Relaxed crystal structures

EuGa2 (P6/mmm), relaxed in r2SCAN:
{"group": "P6/mmm", "cell": {"a": 4.271, "c": 4.51}, "sites": [["Eu", "1a", 0, 0, 0], ["Ga", "2d", "1/3", "2/3", 0.5]]}

EuHg2 (P6/mmm), relaxed in r2SCAN:
{"group": "P6/mmm", "cell": {"a": 5.011, "c": 3.664}, "sites": [["Eu", "1a", 0, 0, 0], ["Hg", "2d", "1/3", "2/3", 0.5]]}

LaHg2 (P6/mmm), relaxed in r2SCAN:
{"group": "P6/mmm", "cell": {"a": 5.016, "c": 3.654}, "sites": [["La", "1a", 0, 0, 0], ["Hg", "2d", "1/3", "2/3", 0.5]]}

YHg2 (P6/mmm), relaxed in r2SCAN:
{"group": "P6/mmm", "cell": {"a": 4.866, "c": 3.487}, "sites": [["Y", "1a", 0, 0, 0], ["Hg", "2d", "1/3", "2/3", 0.5]]}

YZn2 (P6/mmm), relaxed in r2SCAN:
{"group": "P6/mmm", "cell": {"a": 4.41, "c": 3.557}, "sites": [["Y", "1a", 0, 0, 0], ["Zn", "2d", "1/3", "2/3", 0.5]]}

CeHg2 (P6/mmm), relaxed in r2SCAN:
{"group": "P6/mmm", "cell": {"a": 5.058, "c": 3.386}, "sites": [["Ce", "1a", 0, 0, 0], ["Hg", "2d", "1/3", "2/3", 0.5]]}

LaZn2 (P6/mmm), relaxed in r2SCAN:
{"group": "P6/mmm", "cell": {"a": 4.591, "c": 3.757}, "sites": [["La", "1a", 0, 0, 0], ["Zn", "2d", "1/3", "2/3", 0.5]]}

LaAg2 (P6/mmm), relaxed in r2SCAN:
{"group": "P6/mmm", "cell": {"a": 4.793, "c": 3.734}, "sites": [["La", "1a", 0, 0, 0], ["Ag", "2d", "1/3", "2/3", 0.5]]}

YAg2 (P6/mmm), relaxed in r2SCAN:
{"group": "P6/mmm", "cell": {"a": 4.711, "c": 3.432}, "sites": [["Y", "1a", 0, 0, 0], ["Ag", "2d", "1/3", "2/3", 0.5]]}

LaAu2 (P6/mmm), relaxed in r2SCAN:
{"group": "P6/mmm", "cell": {"a": 4.757, "c": 3.721}, "sites": [["La", "1a", 0, 0, 0], ["Au", "2d", "1/3", "2/3", 0.5]]}
